Relaxed structures: MgIn2As2

Films of MgIn2As2 were cut with (0001), (10-10) or (11-20) faces. Each has the bulk's composition, and bare surfaces. Indices refer to the conventional cell of the ordered crystal (P63/mmc). The in-plane lattice was held at the bulk's, and all atoms relaxed.

MgIn2As2 (P63/mmc), relaxed in PBEsol:
{"group": "P6_3/mmc", "cell": {"a": 4.057, "c": 17.199}, "sites": [["As", "4f", "1/3", "2/3", 0.5922], ["In", "4f", "1/3", "2/3", 0.1687], ["Mg", "2a", 0, 0, 0]]}

The (0001) surface of MgIn2As2 (P63/mmc), 8.6 Å film, relaxed in r2SCAN:
5
Lattice="4.0704 0 0 -2.0352 3.5251 0 0 0 18.8017" pbc="T T F"
In 0 2.35 6.514
As 2.035 1.175 7.889
Mg 0 0 9.401
As 0 2.35 10.912
In 2.035 1.175 12.288

The (0001) surface of MgIn2As2 (P63/mmc), 8.6 Å film, relaxed in PBEsol:
5
Lattice="4.0572 0 0 -2.0286 3.5136 0 0 0 18.8017" pbc="T T F"
In 0 2.342 6.538
As 2.029 1.171 7.913
Mg 0 0 9.401
As 0 2.342 10.889
In 2.029 1.171 12.263

The (10-10) surface of MgIn2As2 (P63/mmc), 10.5 Å film, relaxed in r2SCAN:
30
Lattice="4.0704 0 0 0 17.3214 0 0 0 22.371" pbc="T T F"
In 0 1.212 5.774
In 0 7.449 5.774
As 0 10.12 6.595
As 0 15.862 6.595
Mg 2.035 9.049 8.073
Mg 2.035 16.933 8.073
As 0 1.471 8.692
As 0 7.189 8.692
In 0 11.587 8.824
In 0 14.395 8.824
In 2.035 2.926 9.632
In 2.035 5.735 9.632
As 2.035 10.519 10.291
As 2.035 15.463 10.291
Mg 0 0 11.185
Mg 0 8.661 11.185
As 2.035 1.859 12.08
As 2.035 6.802 12.08
In 2.035 11.586 12.739
In 2.035 14.396 12.739
In 0 2.926 13.547
In 0 5.735 13.547
As 0 10.132 13.679
As 0 15.85 13.679
Mg 2.035 0.389 14.298
Mg 2.035 8.272 14.298
As 0 1.459 15.776
As 0 7.202 15.776
In 0 9.872 16.597
In 0 16.11 16.597

The (10-10) surface of MgIn2As2 (P63/mmc), 10.5 Å film, relaxed in PBEsol:
30
Lattice="4.0572 0 0 0 17.1992 0 0 0 22.371" pbc="T T F"
In 0 1.165 5.823
In 0 7.435 5.823
As 0 10.112 6.581
As 0 15.687 6.581
Mg 2.029 9.004 8.043
Mg 2.029 16.795 8.043
As 0 1.45 8.704
As 0 7.15 8.704
In 0 11.502 8.852
In 0 14.297 8.852
In 2.029 2.905 9.63
In 2.029 5.694 9.63
As 2.029 10.434 10.306
As 2.029 15.365 10.306
Mg 0 0 11.185
Mg 0 8.6 11.185
As 2.029 1.834 12.065
As 2.029 6.766 12.065
In 2.029 11.505 12.741
In 2.029 14.294 12.741
In 0 2.902 13.519
In 0 5.697 13.519
As 0 10.049 13.667
As 0 15.749 13.667
Mg 2.029 0.404 14.328
Mg 2.029 8.195 14.328
As 0 1.513 15.79
As 0 7.087 15.79
In 0 9.764 16.548
In 0 16.034 16.548

The (11-20) surface of MgIn2As2 (P63/mmc), 8.1 Å film, relaxed in r2SCAN:
40
Lattice="17.3214 0 0 0 7.0501 0 0 0 19.0866" pbc="T T F"
As 1.562 1.64 6.187
As 7.098 1.64 6.187
As 10.223 5.41 6.187
As 15.759 5.41 6.187
In 11.613 0.461 6.754
In 14.369 0.461 6.754
In 2.952 6.589 6.754
In 5.708 6.589 6.754
Mg 0 3.525 7.244
Mg 8.661 3.525 7.244
Mg 0 0 7.627
Mg 8.661 0 7.627
In 2.938 2.614 8.301
In 5.723 2.614 8.301
In 11.598 4.436 8.301
In 14.384 4.436 8.301
As 10.42 1.986 8.543
As 15.562 1.986 8.543
As 1.759 5.064 8.543
As 6.902 5.064 8.543
As 1.759 1.539 10.544
As 6.902 1.539 10.544
As 10.42 5.511 10.544
As 15.562 5.511 10.544
In 11.598 0.911 10.786
In 14.384 0.911 10.786
In 2.938 6.139 10.786
In 5.723 6.139 10.786
Mg 0 3.525 11.459
Mg 8.661 3.525 11.459
Mg 0 0 11.843
Mg 8.661 0 11.843
In 2.952 3.064 12.332
In 5.708 3.064 12.332
In 11.613 3.986 12.332
In 14.369 3.986 12.332
As 10.223 1.885 12.9
As 15.759 1.885 12.9
As 1.562 5.165 12.9
As 7.098 5.165 12.9

The (11-20) surface of MgIn2As2 (P63/mmc), 8.1 Å film, relaxed in PBEsol:
40
Lattice="17.1992 0 0 0 7.0273 0 0 0 19.0866" pbc="T T F"
As 1.447 1.507 6.227
As 7.153 1.507 6.227
As 10.047 5.52 6.227
As 15.752 5.52 6.227
In 11.509 0.525 6.875
In 14.289 0.525 6.875
In 2.91 6.502 6.875
In 5.69 6.502 6.875
Mg 0 3.514 7.248
Mg 8.6 3.514 7.248
Mg 0 0 7.951
Mg 8.6 0 7.951
In 2.922 2.52 8.222
In 5.677 2.52 8.222
In 11.522 4.507 8.222
In 14.277 4.507 8.222
As 10.354 2.108 8.657
As 15.445 2.108 8.657
As 1.754 4.919 8.657
As 6.845 4.919 8.657
As 1.754 1.406 10.429
As 6.845 1.406 10.429
As 10.354 5.622 10.429
As 15.445 5.622 10.429
In 11.522 0.993 10.864
In 14.277 0.993 10.864
In 2.922 6.034 10.864
In 5.677 6.034 10.864
Mg 0 3.514 11.135
Mg 8.6 3.514 11.135
Mg 0 0 11.839
Mg 8.6 0 11.839
In 2.91 2.989 12.212
In 5.69 2.989 12.212
In 11.509 4.039 12.212
In 14.289 4.039 12.212
As 10.047 2.006 12.859
As 15.752 2.006 12.859
As 1.447 5.021 12.859
As 7.153 5.021 12.859
